Relaxed point defects in SiGa2S2 (P-3m1)

Each is one defect in a periodic cell, named by the atoms that it adds and removes. Nearby atoms may have rearranged, and its site needn't be the most stable one. Unless it was free, the lattice is the bulk crystal's, which may come from another functional.

One interstitial Ga atom (Ga29S28Si14, charge +2, atomic moments summing to 0.7 μB), relaxed in r2SCAN+rVV10:
71
Lattice="-7.3035 -6.3251 0 1.8259 -9.4876 0 -3.6518 0 18.5337" pbc="T T T"
Si -5.477 -13.707 0.314
Si -0.01 -10.553 0.314
Si -5.473 -7.4 0.31
Si -3.654 -10.555 0.387
Si -1.831 -7.389 0.375
Si -3.653 -4.226 0.369
Si 0.002 -4.233 0.375
Ga -5.471 -13.66 2.683
Ga -0.044 -10.577 2.683
Ga -5.434 -7.426 2.68
Ga -3.651 -10.552 2.782
Ga -1.9 -7.357 2.773
Ga 0.012 -4.306 2.776
Ga -3.594 -4.188 2.772
S -7.299 -8.418 3.743
S 0.022 -8.446 3.737
S -5.498 -5.297 3.738
S -5.465 -11.623 3.843
S -1.812 -11.582 3.835
S -3.677 -8.439 3.842
S -1.831 -5.275 3.853
Ga -7.316 -6.329 5.39
S -7.298 -10.558 7.028
S -1.854 -7.356 7.04
S -3.625 -4.193 7.039
S -3.652 -10.529 7.061
S -5.472 -13.755 7.168
S -5.55 -7.329 7.185
S -1.771 -0.994 7.181
Ga -7.351 -12.647 8.121
Ga -3.593 -12.63 8.122
Ga -5.502 -9.538 8.125
Ga -1.873 -9.434 8.129
Ga -3.628 -6.273 8.127
Ga -1.793 -3.197 8.117
Ga -7.311 -6.306 8.403
Ga -7.3 -12.648 10.562
Ga -5.475 -9.481 10.561
Ga -1.821 -9.471 10.564
Ga -3.649 -6.31 10.567
Ga -5.479 -3.151 10.558
Ga -1.816 -3.147 10.556
Ga -7.296 -6.318 10.787
S -7.338 -14.735 11.644
S -5.477 -11.597 11.575
S -7.298 -8.479 11.641
S -3.655 -8.427 11.571
S -1.817 -5.26 11.572
S -5.434 -5.236 11.641
S -3.646 -2.102 11.563
S -7.297 -10.556 14.609
S -3.651 -10.548 14.625
S -9.126 -7.395 14.634
S -5.473 -7.378 14.617
S -1.821 -7.387 14.623
S -7.294 -4.231 14.616
S -3.648 -4.233 14.612
Ga -9.123 -11.593 15.634
Ga -5.479 -11.604 15.632
Ga -7.287 -8.446 15.632
Ga -3.65 -8.428 15.634
Ga -9.119 -5.27 15.636
Ga -5.47 -5.269 15.646
Ga -3.655 -2.125 15.634
Si -9.123 -11.581 18.025
Si -5.495 -11.605 18.029
Si -7.288 -8.453 18.029
Si -3.662 -8.427 18.028
Si -9.118 -5.273 18.029
Si -3.657 -2.126 18.029
Si -5.478 -5.274 18.05

One interstitial Si atom (Ga28S28Si15, charge +2), relaxed in r2SCAN+rVV10:
71
Lattice="-7.3035 -6.3251 0 1.8259 -9.4876 0 -3.6518 0 18.5337" pbc="T T T"
Si -5.474 -13.705 0.365
Si -3.652 -10.548 0.435
Si -0.006 -10.549 0.371
Si -5.473 -7.392 0.375
Si -1.831 -7.385 0.418
Si -3.654 -4.222 0.418
Si 0 -4.222 0.422
Ga -5.462 -13.655 2.735
Ga -0.034 -10.577 2.744
Ga -5.429 -7.417 2.747
Ga -3.641 -10.544 2.83
Ga -1.902 -7.347 2.812
Ga 0.014 -4.305 2.82
Ga -3.584 -4.175 2.813
S -7.289 -8.411 3.845
S 0.037 -8.442 3.821
S -5.494 -5.288 3.826
S -5.463 -11.612 3.889
S -1.808 -11.578 3.891
S -3.664 -8.434 3.896
S -1.83 -5.269 3.902
Si -7.318 -6.314 5.362
S -7.298 -10.575 6.96
S -3.649 -10.535 6.999
S -1.869 -7.358 6.966
S -3.626 -4.194 6.956
S -5.47 -13.777 7.065
S -5.571 -7.335 7.078
S -1.761 -0.988 7.076
Ga -7.356 -12.667 8.047
Ga -3.646 -6.269 8.048
Ga -1.793 -3.201 8.038
Ga -3.587 -12.641 8.053
Ga -5.508 -9.551 8.055
Ga -1.872 -9.431 8.06
Ga -7.313 -6.317 8.338
Ga -7.304 -12.657 10.493
Ga -5.477 -9.487 10.495
Ga -1.818 -9.481 10.498
Ga -3.664 -6.316 10.492
Ga -5.479 -3.172 10.494
Ga -1.81 -3.15 10.483
Ga -7.305 -6.327 10.734
S -5.477 -11.609 11.504
S -3.656 -8.431 11.502
S -1.826 -5.266 11.494
S -3.643 -2.115 11.492
S -7.343 -14.738 11.59
S -7.298 -8.488 11.586
S -5.442 -5.251 11.59
S -7.299 -10.554 14.645
S -3.652 -10.546 14.655
S -9.125 -7.393 14.664
S -5.473 -7.38 14.652
S -1.827 -7.383 14.661
S -7.298 -4.227 14.656
S -3.647 -4.225 14.653
Ga -9.124 -11.589 15.678
Ga -5.479 -11.599 15.676
Ga -7.29 -8.444 15.675
Ga -3.654 -8.431 15.677
Ga -9.125 -5.272 15.674
Ga -5.471 -5.27 15.685
Ga -3.655 -2.114 15.676
Si -9.123 -11.577 18.076
Si -5.492 -11.598 18.075
Si -7.291 -8.445 18.074
Si -3.658 -8.425 18.074
Si -9.117 -5.27 18.07
Si -5.475 -5.269 18.093
Si -3.651 -2.115 18.073

One interstitial Si atom (Ga28S28Si15, charge +4), loosely relaxed in r2SCAN+rVV10:
71
Lattice="-7.3035 -6.3251 0 1.8259 -9.4876 0 -3.6518 0 18.5337" pbc="T T T"
Si -3.656 -4.239 0.01
Si -5.474 -13.712 0.446
Si -0.023 -4.226 0.449
Si -3.653 -10.577 0.461
Si -0.003 -10.573 0.452
Si -5.458 -7.383 0.46
Si -1.842 -7.4 0.452
Ga -3.651 -4.238 2.306
Ga -5.612 -13.601 2.843
Ga -1.859 -7.59 2.847
Ga -1.649 -1.015 2.848
Ga -3.791 -10.59 2.865
Ga -5.376 -7.501 2.866
Ga 0.034 -4.103 2.851
S -1.822 -11.804 3.855
S -5.319 -5.167 3.854
S -2.018 -5.197 3.854
S -5.577 -11.578 3.983
S -3.626 -8.535 4.001
S -7.232 -8.398 3.988
S 0.013 -8.448 3.973
Si -3.665 -4.227 4.983
S -5.489 -13.684 6.978
S -7.304 -10.544 6.978
S -3.645 -10.545 6.978
S -5.474 -7.37 6.973
S -1.828 -7.39 6.984
S -1.802 -1.042 6.992
S -3.647 -4.213 7.1
Ga -5.473 -9.488 8.033
Ga -7.328 -12.654 8.061
Ga -3.831 -12.553 8.125
Ga -1.811 -9.512 8.062
Ga -3.651 -6.535 8.125
Ga -7.278 -6.294 8.061
Ga -1.638 -3.056 8.126
Ga -7.298 -12.66 10.494
Ga -5.47 -9.484 10.478
Ga -1.805 -9.477 10.494
Ga -7.306 -6.317 10.496
Ga -3.635 -6.317 10.562
Ga -5.472 -3.16 10.563
Ga -1.827 -3.159 10.561
S -7.293 -14.76 11.533
S -5.487 -11.591 11.52
S -7.286 -8.433 11.515
S -3.644 -8.449 11.512
S -5.472 -5.277 11.53
S -1.811 -5.269 11.536
S -3.65 -2.106 11.53
S -7.327 -10.547 14.657
S -3.616 -10.544 14.664
S -9.132 -7.43 14.652
S -5.474 -7.436 14.656
S -1.867 -7.378 14.656
S -7.312 -4.234 14.717
S -3.631 -4.222 14.661
Ga -5.474 -11.552 15.621
Ga -9.188 -5.312 15.612
Ga -5.438 -5.319 15.617
Ga -9.131 -11.605 15.689
Ga -7.306 -8.446 15.687
Ga -3.653 -8.448 15.708
Ga -3.645 -2.122 15.693
Si -5.476 -11.521 18.024
Si -9.212 -5.325 18.015
Si -5.404 -5.332 18.019
Si -9.138 -11.595 18.121
Si -7.309 -8.458 18.118
Si -3.653 -8.446 18.142
Si -3.638 -2.107 18.129

One interstitial Si atom (Ga28S28Si15, charge -2), loosely relaxed in r2SCAN+rVV10:
71
Lattice="-7.3035 -6.3251 0 1.8259 -9.4876 0 -3.6518 0 18.5337" pbc="T T T"
Si -3.667 -4.235 0.469
Si -5.512 -13.704 0.595
Si 0.012 -10.55 0.603
Si -3.678 -10.533 0.598
Si -5.512 -7.411 0.586
Si -1.846 -7.426 0.6
Si 0.01 -4.243 0.597
Ga -3.664 -4.222 2.856
Ga -5.51 -13.69 2.966
Ga -3.687 -10.542 2.973
Ga 0.02 -10.542 2.972
Ga -5.492 -7.404 2.963
Ga -1.844 -7.415 2.97
Ga 0.007 -4.214 2.97
S -1.834 -11.604 3.948
S -5.484 -5.258 3.942
S -1.851 -5.269 3.943
S -5.499 -11.594 4.034
S -7.305 -8.436 4.031
S -3.671 -8.437 4.027
S -0.008 -8.434 4.018
S -3.667 -10.537 6.823
S -1.759 -7.367 6.818
S -5.449 -7.301 6.821
S -5.449 -13.683 6.919
S -7.298 -10.521 6.891
S -3.608 -4.174 6.89
S -1.796 -1.043 6.903
Ga -1.847 -9.488 7.849
Ga -5.46 -9.407 7.846
Ga -7.282 -12.636 7.936
Ga -3.621 -12.624 7.929
Ga -7.267 -6.311 7.944
Ga -3.576 -6.325 7.855
Ga -1.796 -3.144 7.951
Ga -1.853 -9.498 10.248
Ga -5.451 -9.393 10.25
Ga -3.553 -6.337 10.259
Ga -5.439 -3.135 10.349
Ga -7.283 -12.615 10.358
Ga -7.269 -6.308 10.368
Ga -1.794 -3.136 10.382
S -7.365 -14.789 11.257
S -5.448 -11.471 11.266
S -3.618 -8.422 11.332
S -5.351 -5.301 11.268
S -7.263 -8.409 11.394
S -1.791 -5.255 11.396
S -3.634 -2.089 11.384
S -7.267 -4.168 13.054
S -7.313 -10.509 14.814
S -3.645 -10.54 14.827
S -5.487 -7.451 14.814
S -9.216 -7.439 14.828
S -1.906 -7.395 14.817
S -3.637 -4.291 14.823
Si -7.332 -4.248 15.077
Ga -9.11 -11.608 15.824
Ga -7.347 -8.422 15.824
Ga -3.697 -2.176 15.83
Ga -5.49 -11.553 15.891
Ga -3.679 -8.458 15.851
Ga -9.233 -5.311 15.868
Ga -5.451 -5.342 15.885
Si -9.122 -11.601 18.229
Si -7.331 -8.427 18.231
Si -3.664 -8.444 18.247
Si -3.674 -2.141 18.233
Si -5.484 -11.536 18.277
Si -9.206 -5.307 18.255
Si -5.433 -5.322 18.27

One interstitial Si atom (Ga28S28Si15, charge -4), loosely relaxed in r2SCAN+rVV10:
71
Lattice="-7.3035 -6.3251 0 1.8259 -9.4876 0 -3.6518 0 18.5337" pbc="T T T"
Si -5.406 -13.748 0.301
Si 0.069 -4.394 0.276
Si -3.603 -10.628 0.384
Si 0.106 -10.635 0.426
Si -5.477 -7.5 0.447
Si -1.802 -7.448 0.398
Si -3.571 -4.307 0.36
Ga -0.163 -4.166 2.631
Ga -1.523 -2.064 2.608
Ga -5.368 -13.496 2.651
Ga -3.451 -4.181 2.727
Ga -3.605 -10.555 2.786
Ga -1.827 -7.372 2.783
Ga -5.388 -7.308 2.846
S 0.176 -8.38 3.559
S -5.51 -11.478 3.748
S -5.378 -5.114 3.68
S -1.787 -11.58 3.803
S -3.608 -8.46 3.831
S -1.818 -5.376 3.847
S -7.168 -7.952 4.233
Si -7.536 -5.908 5.175
S -1.787 -0.532 6.707
S -7.42 -10.281 7.127
S -3.659 -10.341 7.066
S -1.868 -7.102 7.081
S -3.756 -4.047 7.067
S -5.485 -7.187 7.243
S -5.596 -13.36 7.332
Ga -1.804 -9.263 8.038
Ga -5.541 -9.369 8.136
Ga -7.396 -6.116 8.144
Ga -3.64 -12.424 8.156
Ga -3.614 -6.056 8.21
Ga -2.003 -2.701 8.23
Ga -7.484 -12.293 8.269
Ga -1.794 -9.575 10.468
Ga -5.537 -9.548 10.547
Ga -7.408 -6.435 10.532
Ga -3.621 -6.353 10.629
Ga -1.906 -3.515 10.551
Ga -5.474 -3.154 10.567
Ga -7.445 -12.673 10.671
S -3.676 -8.537 11.521
S -5.545 -5.323 11.527
S -7.343 -14.848 11.605
S -5.52 -11.664 11.596
S -7.352 -8.512 11.559
S -3.664 -2.129 11.606
S -1.888 -5.533 11.96
S -3.646 -10.651 14.634
S -7.251 -10.642 14.589
S -9.111 -7.508 14.611
S -5.495 -7.516 14.6
S -3.667 -4.354 14.588
S -7.351 -4.31 14.627
S -1.842 -7.543 14.658
Ga -9.104 -11.708 15.572
Ga -5.528 -5.406 15.615
Ga -3.653 -2.243 15.641
Ga -5.468 -11.693 15.684
Ga -3.687 -8.551 15.709
Ga -7.32 -8.545 15.685
Ga -9.148 -5.423 15.698
Si -9.034 -11.665 17.927
Si -5.435 -5.376 17.968
Si -3.605 -2.238 18.008
Si -5.396 -11.655 18.069
Si -7.279 -8.5 18.077
Si -3.616 -8.515 18.105
Si -9.064 -5.391 18.076

One interstitial Si atom (Ga28S28Si15, charge +1, atomic moments summing to 0.4 μB), loosely relaxed in r2SCAN+rVV10:
71
Lattice="-7.3035 -6.3251 0 1.8259 -9.4876 0 -3.6518 0 18.5337" pbc="T T T"
Si -5.493 -13.711 0.34
Si -5.485 -7.412 0.346
Si -3.663 -10.556 0.408
Si -0.012 -10.555 0.375
Si -1.859 -7.388 0.394
Si -3.668 -4.232 0.398
Si -0.017 -4.247 0.401
Ga -5.478 -13.656 2.703
Ga -5.414 -7.451 2.714
Ga -0.016 -10.556 2.754
Ga -3.639 -10.543 2.8
Ga -1.873 -7.316 2.78
Ga 0.038 -4.287 2.799
Ga -3.578 -4.171 2.792
S -7.285 -8.402 3.82
S 0.037 -8.426 3.792
S -5.501 -5.309 3.763
S -5.453 -11.633 3.851
S -1.815 -11.571 3.858
S -3.643 -8.436 3.851
S -1.836 -5.248 3.867
Si -7.226 -6.277 5.292
S -7.295 -10.519 7.012
S -3.626 -10.54 7.027
S -1.824 -7.346 7.018
S -3.644 -4.198 7.015
S -5.486 -13.697 7.132
S -5.506 -7.371 7.129
S -1.78 -1.003 7.09
Ga -7.339 -12.598 8.114
Ga -3.606 -12.623 8.108
Ga -5.461 -9.552 8.115
Ga -1.849 -9.438 8.084
Ga -3.615 -6.291 8.094
Ga -1.809 -3.182 8.078
Ga -7.298 -6.307 8.268
Ga -7.313 -12.638 10.549
Ga -5.477 -9.502 10.547
Ga -1.817 -9.475 10.522
Ga -3.643 -6.306 10.533
Ga -5.469 -3.156 10.543
Ga -1.819 -3.15 10.524
Ga -7.294 -6.314 10.672
S -3.648 -8.431 11.542
S -7.323 -14.749 11.597
S -5.473 -11.617 11.577
S -7.3 -8.455 11.592
S -5.447 -5.259 11.603
S -1.827 -5.253 11.576
S -3.638 -2.098 11.551
S -7.308 -10.57 14.621
S -3.664 -10.562 14.643
S -9.144 -7.404 14.645
S -5.489 -7.398 14.63
S -7.312 -4.237 14.641
S -3.664 -4.239 14.634
S -1.839 -7.397 14.65
Ga -9.135 -11.597 15.66
Ga -5.492 -11.607 15.667
Ga -7.308 -8.457 15.651
Ga -3.67 -8.443 15.666
Ga -9.136 -5.286 15.663
Ga -5.488 -5.286 15.666
Ga -3.671 -2.13 15.667
Si -9.136 -11.585 18.048
Si -7.304 -8.456 18.038
Si -5.495 -11.605 18.063
Si -3.682 -8.434 18.058
Si -9.135 -5.284 18.054
Si -5.494 -5.279 18.058
Si -3.671 -2.135 18.058

One interstitial Si atom (Ga28S28Si15, charge +3, atomic moments summing to 0.6 μB), loosely relaxed in r2SCAN+rVV10:
71
Lattice="-7.3035 -6.3251 0 1.8259 -9.4876 0 -3.6518 0 18.5337" pbc="T T T"
Si -3.641 -4.234 0.047
Si -5.45 -13.713 0.397
Si -3.642 -10.564 0.385
Si 0.024 -10.566 0.394
Si -5.445 -7.378 0.413
Si -1.814 -7.412 0.379
Si 0.012 -4.228 0.384
Ga -3.625 -4.235 2.351
Ga -5.528 -13.634 2.803
Ga -3.725 -10.552 2.783
Ga -5.391 -7.457 2.826
Ga -1.809 -7.534 2.772
Ga 0.071 -4.148 2.781
Ga -1.687 -1.021 2.79
S -1.805 -11.715 3.72
S -1.903 -5.248 3.696
S -5.297 -5.17 3.812
S -5.506 -11.577 3.902
S -3.604 -8.493 3.909
S -7.242 -8.416 3.905
S 0.045 -8.443 3.899
Si -3.56 -4.192 5.13
S -5.522 -13.688 7.045
S -7.359 -10.554 7.04
S -3.684 -10.55 7.049
S -5.509 -7.376 7.039
S -1.868 -7.383 7.045
S -1.847 -1.06 7.046
S -3.721 -4.222 7.398
Ga -7.361 -12.661 8.121
Ga -5.522 -9.497 8.088
Ga -1.847 -9.507 8.111
Ga -7.325 -6.31 8.111
Ga -3.88 -12.552 8.222
Ga -3.692 -6.541 8.211
Ga -1.699 -3.072 8.206
Ga -5.496 -9.494 10.542
Ga -1.841 -9.491 10.548
Ga -7.332 -6.327 10.548
Ga -7.324 -12.651 10.556
Ga -3.673 -6.353 10.633
Ga -1.839 -3.155 10.629
Ga -5.524 -3.147 10.644
S -7.325 -14.765 11.57
S -5.533 -11.584 11.617
S -3.67 -8.477 11.598
S -7.3 -8.432 11.591
S -5.505 -5.28 11.585
S -1.85 -5.277 11.588
S -3.677 -2.112 11.593
S -7.304 -10.551 14.613
S -3.613 -10.558 14.63
S -9.121 -7.417 14.601
S -5.463 -7.425 14.624
S -1.844 -7.383 14.609
S -3.623 -4.225 14.621
S -7.292 -4.239 14.66
Ga -9.114 -11.607 15.64
Ga -5.464 -11.572 15.602
Ga -7.303 -8.446 15.639
Ga -9.16 -5.303 15.58
Ga -5.432 -5.309 15.603
Ga -3.635 -8.451 15.657
Ga -3.626 -2.121 15.656
Si -5.456 -11.531 17.993
Si -9.178 -5.316 17.975
Si -5.401 -5.322 17.994
Si -9.116 -11.604 18.053
Si -7.296 -8.446 18.052
Si -3.622 -8.446 18.074
Si -3.617 -2.109 18.073

One interstitial Si atom (Ga28S28Si15, charge -1, atomic moments summing to 0.6 μB), relaxed in r2SCAN+rVV10:
71
Lattice="-7.3035 -6.3251 0 1.8259 -9.4876 0 -3.6518 0 18.5337" pbc="T T T"
Si -3.704 -4.214 0.456
Si -5.534 -13.689 0.584
Si -3.7 -10.512 0.587
Si 0.003 -10.533 0.594
Si -5.526 -7.398 0.577
Si -1.867 -7.408 0.559
Si -0.009 -4.226 0.556
Ga -3.684 -4.216 2.849
Ga -1.856 -7.399 2.939
Ga -0.011 -4.208 2.937
Ga -5.518 -13.686 2.957
Ga -3.699 -10.533 2.963
Ga 0.012 -10.534 2.964
Ga -5.499 -7.397 2.955
S -1.846 -11.598 3.929
S -5.497 -5.255 3.937
S -1.863 -5.26 3.919
S -5.516 -11.584 4.01
S -7.313 -8.437 4.01
S -3.672 -8.427 4.004
S -0.025 -8.423 3.992
S -1.752 -7.391 6.813
S -5.444 -13.691 6.922
S -7.294 -10.533 6.92
S -3.649 -10.526 6.876
S -5.45 -7.344 6.879
S -3.605 -4.197 6.906
S -1.809 -1.059 6.903
Ga -3.562 -6.348 7.849
Ga -7.288 -12.658 7.93
Ga -3.617 -12.632 7.928
Ga -5.46 -9.451 7.91
Ga -1.816 -9.484 7.901
Ga -7.286 -6.325 7.934
Ga -1.8 -3.155 7.969
Ga -3.484 -6.39 10.243
Ga -1.811 -9.506 10.326
Ga -5.454 -9.427 10.327
Ga -5.421 -3.133 10.34
Ga -7.276 -12.642 10.353
Ga -7.283 -6.341 10.353
Ga -1.792 -3.152 10.402
S -5.315 -5.344 11.148
S -7.309 -14.776 11.346
S -5.451 -11.538 11.321
S -7.267 -8.422 11.432
S -3.6 -8.438 11.377
S -1.776 -5.278 11.411
S -3.628 -2.114 11.424
S -6.884 -4.286 13.197
S -7.322 -10.494 14.796
S -3.653 -10.517 14.79
S -9.224 -7.427 14.784
S -5.509 -7.424 14.791
S -1.922 -7.373 14.786
S -3.635 -4.264 14.796
Si -7.415 -4.183 15.147
Ga -9.116 -11.596 15.819
Ga -7.366 -8.405 15.81
Ga -3.689 -8.437 15.832
Ga -3.705 -2.151 15.814
Ga -5.478 -11.459 15.903
Ga -9.299 -5.348 15.857
Ga -5.425 -5.329 15.85
Si -9.134 -11.591 18.215
Si -7.354 -8.414 18.21
Si -3.679 -8.431 18.226
Si -9.233 -5.297 18.24
Si -5.476 -5.291 18.247
Si -3.686 -2.117 18.212
Si -5.5 -11.512 18.278

One interstitial S atom (Ga28S29Si14, charge +2), loosely relaxed in r2SCAN+rVV10:
71
Lattice="-7.3035 -6.3251 0 1.8259 -9.4876 0 -3.6518 0 18.5337" pbc="T T T"
Si -5.576 -13.61 0.482
Si -3.669 -10.501 0.468
Si 0.024 -10.525 0.451
Si -1.88 -7.374 0.482
Si -3.572 -4.156 0.507
Si 0.019 -4.164 0.454
S -5.616 -6.757 1.516
Ga -5.502 -13.612 2.898
Ga -3.672 -10.454 2.878
Ga 0.051 -10.461 2.854
Ga -1.869 -7.308 2.883
Ga -3.613 -4.125 2.916
Ga 0.045 -4.095 2.863
S -5.487 -11.48 3.905
S -1.807 -11.469 3.867
S -0.005 -8.359 3.873
S -1.783 -5.193 3.877
S -7.412 -8.408 4.082
S -3.541 -8.417 4.081
S -5.472 -4.931 4.147
Ga -5.471 -7.227 4.446
S -5.482 -7.292 6.911
S -5.486 -13.621 6.965
S -7.303 -10.48 6.963
S -3.651 -10.49 6.957
S -1.824 -7.3 6.961
S -3.614 -4.133 6.957
S -1.849 -0.967 6.96
Ga -7.309 -12.585 8.013
Ga -3.635 -12.603 7.998
Ga -5.473 -9.484 7.995
Ga -1.848 -9.417 8.01
Ga -7.37 -6.223 8
Ga -3.598 -6.217 8
Ga -1.806 -3.074 8.01
Ga -7.3 -12.592 10.432
Ga -5.454 -9.405 10.439
Ga -1.817 -9.427 10.439
Ga -7.29 -6.271 10.44
Ga -3.668 -6.262 10.442
Ga -5.472 -3.091 10.424
Ga -1.822 -3.093 10.437
S -5.477 -11.53 11.448
S -7.288 -14.706 11.462
S -7.286 -8.383 11.469
S -3.636 -8.365 11.475
S -5.487 -5.206 11.464
S -1.83 -5.217 11.453
S -3.651 -2.056 11.479
S -7.318 -10.741 14.546
S -3.673 -4.446 14.531
S -3.764 -10.619 14.563
S -5.416 -7.451 14.571
S -9.139 -7.533 14.665
S -1.756 -7.562 14.846
S -7.378 -4.407 14.87
Ga -3.785 -2.314 15.416
Ga -7.202 -8.623 15.469
Ga -9.129 -11.672 15.679
Ga -5.516 -11.683 15.717
Ga -3.689 -8.544 15.706
Ga -5.449 -5.398 15.726
Ga -9.147 -5.553 15.891
Si -7.114 -8.523 17.843
Si -3.908 -2.218 17.782
Si -9.127 -11.528 18.077
Si -5.486 -11.547 18.124
Si -3.697 -8.421 18.116
Si -5.442 -5.274 18.13
Si -9.178 -7.709 18.199
Si -9.14 -5.22 18.465

One interstitial S atom (Ga28S29Si14, charge -2), loosely relaxed in r2SCAN+rVV10:
71
Lattice="-7.3035 -6.3251 0 1.8259 -9.4876 0 -3.6518 0 18.5337" pbc="T T T"
Si -5.478 -7.201 0.021
Si -5.431 -13.641 0.491
Si -3.679 -10.479 0.517
Si -0.003 -10.476 0.45
Si -1.84 -7.311 0.452
Si -3.701 -4.156 0.483
Si -0.025 -4.122 0.512
S -5.493 -6.488 2.011
Ga -5.479 -8.693 2.477
Ga -5.366 -13.729 2.924
Ga -3.571 -10.666 2.931
Ga -1.897 -7.488 2.859
Ga -3.813 -4.287 2.924
Ga -0.19 -4.284 2.911
Ga -1.737 -1.089 2.858
S 0.034 -8.438 3.818
S -5.581 -11.564 3.851
S -1.692 -11.633 3.893
S -1.986 -5.4 3.899
S -7.427 -8.579 4.014
S -3.499 -8.638 4.023
S -5.514 -4.749 4.357
S -5.504 -13.684 7.028
S -7.308 -10.548 7.01
S -3.657 -10.546 6.99
S -5.476 -7.366 6.973
S -1.829 -7.374 6.998
S -3.621 -4.203 7.016
S -1.825 -1.042 7.002
Ga -3.645 -12.655 8.011
Ga -5.477 -9.476 8.007
Ga -1.833 -9.49 8.016
Ga -7.299 -6.323 8.019
Ga -3.654 -6.325 8.018
Ga -1.811 -3.153 8.042
Ga -7.325 -12.652 8.057
Ga -5.47 -9.475 10.439
Ga -1.822 -9.485 10.449
Ga -7.293 -6.321 10.45
Ga -3.648 -6.322 10.449
Ga -5.481 -3.156 10.442
Ga -7.312 -12.633 10.475
Ga -1.81 -3.144 10.467
S -7.298 -14.76 11.492
S -5.476 -11.582 11.491
S -7.282 -8.428 11.507
S -3.646 -8.435 11.49
S -5.472 -5.268 11.486
S -1.836 -5.256 11.505
S -3.656 -2.11 11.492
S -7.235 -4.114 14.548
S -1.893 -7.26 14.579
S -7.306 -10.514 14.654
S -3.67 -10.437 14.652
S -9.124 -7.31 14.669
S -5.456 -7.31 14.659
S -3.658 -4.172 14.651
Ga -7.299 -14.57 15.522
Ga -5.459 -11.54 15.732
Ga -7.265 -8.397 15.687
Ga -3.634 -8.342 15.75
Ga -5.501 -5.199 15.733
Ga -3.691 -2.053 15.675
Ga -9.141 -11.516 15.755
Si -9.126 -5.034 17.863
Si -3.696 -2.055 18.048
Si -5.49 -11.53 18.13
Si -7.263 -8.406 18.064
Si -5.504 -5.168 18.135
Si -9.162 -11.515 18.17
Si -3.627 -8.34 18.158

One interstitial S atom (Ga28S29Si14, charge -1, atomic moments summing to 0.6 μB), loosely relaxed in r2SCAN+rVV10:
71
Lattice="-7.3035 -6.3251 0 1.8259 -9.4876 0 -3.6518 0 18.5337" pbc="T T T"
Si 0.017 -10.484 0.423
Si -1.842 -7.332 0.428
Si -5.424 -13.657 0.468
Si -3.67 -10.495 0.469
Si -3.714 -4.172 0.457
Si -0.034 -4.153 0.452
S -5.535 -6.536 1.952
Ga -1.861 -7.452 2.831
Ga -1.733 -1.048 2.827
Ga -5.348 -13.704 2.906
Ga -3.58 -10.642 2.886
Ga -5.463 -8.478 2.933
Ga -3.788 -4.263 2.899
Ga -0.134 -4.258 2.858
S -1.703 -11.597 3.84
S -5.555 -11.536 3.844
S 0.049 -8.412 3.806
S -1.93 -5.364 3.846
S -7.487 -8.587 4.083
S -3.439 -8.628 4.077
S -5.49 -4.769 4.304
S -5.505 -13.691 7.037
S -7.306 -10.548 7.034
S -3.664 -10.548 7.025
S -5.484 -7.37 7.004
S -1.834 -7.371 7.022
S -3.629 -4.205 7.036
S -1.832 -1.04 7.028
Ga -3.655 -12.663 8.041
Ga -5.484 -9.478 8.049
Ga -1.839 -9.487 8.047
Ga -3.66 -6.324 8.048
Ga -7.323 -12.655 8.072
Ga -7.307 -6.321 8.05
Ga -1.817 -3.154 8.063
Ga -7.318 -12.634 10.493
Ga -5.473 -9.479 10.477
Ga -1.826 -9.484 10.477
Ga -7.306 -6.323 10.48
Ga -3.652 -6.316 10.477
Ga -5.48 -3.154 10.472
Ga -1.821 -3.144 10.488
S -7.306 -14.755 11.518
S -5.482 -11.591 11.514
S -7.293 -8.434 11.529
S -3.648 -8.43 11.513
S -5.481 -5.269 11.507
S -1.837 -5.254 11.527
S -3.658 -2.107 11.521
S -7.238 -4.113 14.547
S -7.311 -10.516 14.636
S -3.679 -10.451 14.633
S -9.131 -7.323 14.639
S -5.456 -7.317 14.648
S -1.892 -7.273 14.567
S -3.663 -4.196 14.626
Ga -7.3 -14.591 15.488
Ga -7.272 -8.398 15.646
Ga -3.696 -2.072 15.617
Ga -9.143 -11.528 15.717
Ga -5.473 -11.535 15.708
Ga -3.633 -8.357 15.723
Ga -5.504 -5.207 15.703
Si -9.129 -5.065 17.832
Si -7.258 -8.418 18.025
Si -3.707 -2.086 17.989
Si -9.155 -11.538 18.132
Si -5.477 -11.535 18.115
Si -3.621 -8.347 18.129
Si -5.521 -5.195 18.11
Si -9.139 -7.247 18.494
